Relaxed surfaces of La2Rh3Si5 (Ibam)

Miller indices refer to the conventional cell with roughly a = 10.0 Å, b = 11.9 Å, c = 5.9 Å. A slab's termination, or an adsorbate's site, needn't be the most stable one. Unless it was free, the lattice is the bulk crystal's, which may come from another functional.

A (010) slab (8 La, 12 Rh and 20 Si atoms), relaxed in r2SCAN:
40
Lattice="5.8664 0 0 0 10.0274 0 0 0 28.113" pbc="T T F"
Si 1.467 0 8.28
Si 4.4 0 8.28
Rh 0 1.403 9.449
La 2.933 2.578 9.444
La 0 7.45 9.444
Rh 2.933 8.625 9.449
Si 0 3.685 9.94
Si 2.933 6.343 9.94
Si 1.467 0 10.86
Si 4.4 0 10.86
Rh 1.467 5.014 11.221
Rh 4.4 5.014 11.221
Si 2.933 3.439 12.393
Si 0 6.588 12.393
Rh 2.933 0.992 12.617
La 0 2.27 12.639
La 2.933 7.757 12.639
Rh 0 9.036 12.617
Si 1.467 5.014 13.773
Si 4.4 5.014 13.773
Si 1.467 0 14.34
Si 4.4 0 14.34
La 2.933 2.744 15.474
Rh 0 4.022 15.496
Rh 2.933 6.005 15.496
La 0 7.284 15.474
Si 0 1.575 15.72
Si 2.933 8.453 15.72
Rh 1.467 0 16.892
Rh 4.4 0 16.892
Si 1.467 5.014 17.253
Si 4.4 5.014 17.253
Si 2.933 1.329 18.173
Si 0 8.698 18.173
La 0 2.436 18.669
Rh 2.933 3.611 18.664
Rh 0 6.416 18.664
La 2.933 7.591 18.669
Si 1.467 5.014 19.833
Si 4.4 5.014 19.833

A (010) slab with CO added as an adsorbate (1 C, 16 La, 1 O, 24 Rh and 40 Si atoms), relaxed in r2SCAN with the first 40 atoms held:
82
Lattice="5.8664 10.0274 0 -5.8664 10.0274 0 0 0 28.113" pbc="T T F"
Si -4.4 10.027 7.03
Si -1.467 10.027 7.03
Si 1.467 10.027 7.03
Si 4.4 10.027 7.03
Rh 0 1.403 8.199
La 0 7.45 8.194
Rh -2.933 8.625 8.199
Rh 2.933 8.625 8.199
Rh 0 11.43 8.199
La -2.933 12.605 8.194
La 2.933 12.605 8.194
La 0 17.477 8.194
Si 0 3.685 8.69
Si -2.933 6.343 8.69
Si 2.933 6.343 8.69
Si 0 13.712 8.69
Si -4.4 10.027 9.61
Si -1.467 10.027 9.61
Si 1.467 10.027 9.61
Si 4.4 10.027 9.61
Rh -1.467 5.014 9.971
Rh 1.467 5.014 9.971
Rh -1.467 15.041 9.971
Rh 1.467 15.041 9.971
Si 0 6.588 11.143
Si -2.933 13.466 11.143
Si 2.933 13.466 11.143
Si 0 16.616 11.143
La 0 2.27 11.389
La -2.933 7.757 11.389
La 2.933 7.757 11.389
Rh 0 9.036 11.367
Rh -2.933 11.019 11.367
Rh 2.933 11.019 11.367
La 0 12.298 11.389
Rh 0 19.063 11.367
Si -1.467 5.014 12.523
Si 1.467 5.014 12.523
Si -1.467 15.041 12.523
Si 1.467 15.041 12.523
Si -4.394 10.024 13.095
Si -1.472 10.027 13.095
Si 1.472 10.027 13.095
Si 4.394 10.024 13.095
Rh 0 4.01 14.236
Rh -2.94 5.996 14.23
Rh 2.94 5.996 14.23
La 0 7.303 14.219
La -2.93 12.771 14.237
La 2.931 12.771 14.236
Rh 0 14.052 14.245
La 0 17.328 14.253
Si 0 1.577 14.479
Si -2.932 8.443 14.48
Si 2.932 8.442 14.48
Si 0 11.615 14.48
Rh -4.383 10.041 15.638
Rh 4.383 10.041 15.638
Rh -1.489 10.061 15.631
Rh 1.49 10.061 15.631
Si -1.439 5.026 15.982
Si 1.44 5.026 15.982
Si -1.449 15.037 16.019
Si 1.449 15.037 16.018
Si 0 8.766 16.912
Si -2.944 11.428 16.952
Si 2.944 11.428 16.951
Si 0 18.759 16.967
Rh 0 6.51 17.347
La -2.933 7.522 17.447
La 2.933 7.522 17.447
Rh 0 16.467 17.387
La 0 2.207 17.508
Rh -2.948 13.737 17.456
Rh 2.948 13.737 17.456
La 0 12.22 17.656
Si -1.203 4.855 18.524
Si 1.203 4.855 18.525
Si -1.292 14.932 18.654
Si 1.292 14.932 18.653
C 0.001 13.97 19.638
O 0.001 12.741 19.989

A (010) slab with CO added as an adsorbate (1 C, 16 La, 1 O, 24 Rh and 40 Si atoms), relaxed in r2SCAN with the first 40 atoms held:
82
Lattice="5.8664 10.0274 0 -5.8664 10.0274 0 0 0 28.113" pbc="T T F"
Si -4.4 10.027 7.03
Si -1.467 10.027 7.03
Si 1.467 10.027 7.03
Si 4.4 10.027 7.03
Rh 0 1.403 8.199
La 0 7.45 8.194
Rh -2.933 8.625 8.199
Rh 2.933 8.625 8.199
Rh 0 11.43 8.199
La -2.933 12.605 8.194
La 2.933 12.605 8.194
La 0 17.477 8.194
Si 0 3.685 8.69
Si -2.933 6.343 8.69
Si 2.933 6.343 8.69
Si 0 13.712 8.69
Si -4.4 10.027 9.61
Si -1.467 10.027 9.61
Si 1.467 10.027 9.61
Si 4.4 10.027 9.61
Rh -1.467 5.014 9.971
Rh 1.467 5.014 9.971
Rh -1.467 15.041 9.971
Rh 1.467 15.041 9.971
Si 0 6.588 11.143
Si -2.933 13.466 11.143
Si 2.933 13.466 11.143
Si 0 16.616 11.143
La 0 2.27 11.389
La -2.933 7.757 11.389
La 2.933 7.757 11.389
Rh 0 9.036 11.367
Rh -2.933 11.019 11.367
Rh 2.933 11.019 11.367
La 0 12.298 11.389
Rh 0 19.063 11.367
Si -1.467 5.014 12.523
Si 1.467 5.014 12.523
Si -1.467 15.041 12.523
Si 1.467 15.041 12.523
Si -4.4 10.027 13.098
Si -1.469 10.029 13.094
Si 1.467 10.027 13.091
Si 4.402 10.025 13.094
Rh 2.915 6.01 14.235
La -0.007 7.292 14.224
La -2.93 12.768 14.229
La 2.94 12.763 14.224
Rh 0.018 14.045 14.235
La -0.004 17.314 14.229
Rh 0.005 4.022 14.251
Rh -2.938 6.006 14.251
Si 0.001 1.572 14.477
Si -2.934 8.456 14.477
Si 2.929 8.45 14.471
Si 0.004 11.604 14.471
Rh 1.467 10.027 15.638
Rh -4.4 10.027 15.652
Rh -1.47 10.047 15.652
Rh 4.403 10.007 15.652
Si -1.467 5.014 15.999
Si 1.451 5.02 16.001
Si -1.467 15.041 15.968
Si 1.482 15.035 16.001
Si 0.003 8.711 16.925
Si 2.93 11.344 16.925
Si -2.941 11.391 16.943
Si 0.008 18.691 16.943
La -0.009 2.403 17.435
Rh -0.012 6.431 17.416
La -2.925 7.625 17.435
La 2.943 7.561 17.42
La -0.009 12.494 17.42
Rh 2.945 13.624 17.416
Rh -2.923 13.696 17.433
Rh -0.01 16.386 17.433
Si -1.467 5.014 18.595
Si 1.39 4.969 18.578
Si 1.543 15.086 18.578
Si -1.467 15.041 18.686
C -1.467 15.041 20.491
O -1.467 15.041 21.645

A (010) slab (16 La, 24 Rh and 40 Si atoms), relaxed in r2SCAN with the first 40 atoms held:
80
Lattice="5.8664 10.0274 0 -5.8664 10.0274 0 0 0 28.113" pbc="T T F"
Si -4.4 10.027 7.03
Si -1.467 10.027 7.03
Si 1.467 10.027 7.03
Si 4.4 10.027 7.03
Rh 0 1.403 8.199
La 0 7.45 8.194
Rh -2.933 8.625 8.199
Rh 2.933 8.625 8.199
Rh 0 11.43 8.199
La -2.933 12.605 8.194
La 2.933 12.605 8.194
La 0 17.477 8.194
Si 0 3.685 8.69
Si -2.933 6.343 8.69
Si 2.933 6.343 8.69
Si 0 13.712 8.69
Si -4.4 10.027 9.61
Si -1.467 10.027 9.61
Si 1.467 10.027 9.61
Si 4.4 10.027 9.61
Rh -1.467 5.014 9.971
Rh 1.467 5.014 9.971
Rh -1.467 15.041 9.971
Rh 1.467 15.041 9.971
Si 0 6.588 11.143
Si -2.933 13.466 11.143
Si 2.933 13.466 11.143
Si 0 16.616 11.143
La 0 2.27 11.389
La -2.933 7.757 11.389
La 2.933 7.757 11.389
Rh 0 9.036 11.367
Rh -2.933 11.019 11.367
Rh 2.933 11.019 11.367
La 0 12.298 11.389
Rh 0 19.063 11.367
Si -1.467 5.014 12.523
Si 1.467 5.014 12.523
Si -1.467 15.041 12.523
Si 1.467 15.041 12.523
Si -4.39 10.023 13.09
Si -1.476 10.023 13.09
Si 1.476 10.023 13.09
Si 4.39 10.023 13.09
Rh -2.935 5.988 14.245
Rh 2.935 5.988 14.245
La 0 7.297 14.233
La -2.933 12.772 14.228
La 2.933 12.772 14.228
La 0 17.326 14.233
Rh 0 4.023 14.265
Rh 0 14.052 14.265
Si 0 1.587 14.456
Si -2.933 8.44 14.485
Si 2.933 8.44 14.485
Si 0 11.614 14.457
Rh -4.375 10.063 15.626
Rh -1.491 10.063 15.626
Rh 1.491 10.063 15.626
Rh 4.375 10.063 15.626
Si -1.456 5.013 16.007
Si 1.456 5.013 16.008
Si -1.455 15.04 16.009
Si 1.455 15.04 16.009
Si 0 8.769 16.912
Si 0 18.798 16.912
Si -2.933 11.426 16.952
Si 2.933 11.426 16.952
Rh 0 6.5 17.357
La -2.933 7.503 17.445
La 2.934 7.502 17.445
Rh 0 16.53 17.359
La 0 2.238 17.465
La 0 12.263 17.468
Rh -2.932 13.73 17.508
Rh 2.932 13.73 17.507
Si -1.192 4.854 18.547
Si 1.192 4.854 18.547
Si -1.19 14.88 18.549
Si 1.191 14.88 18.548
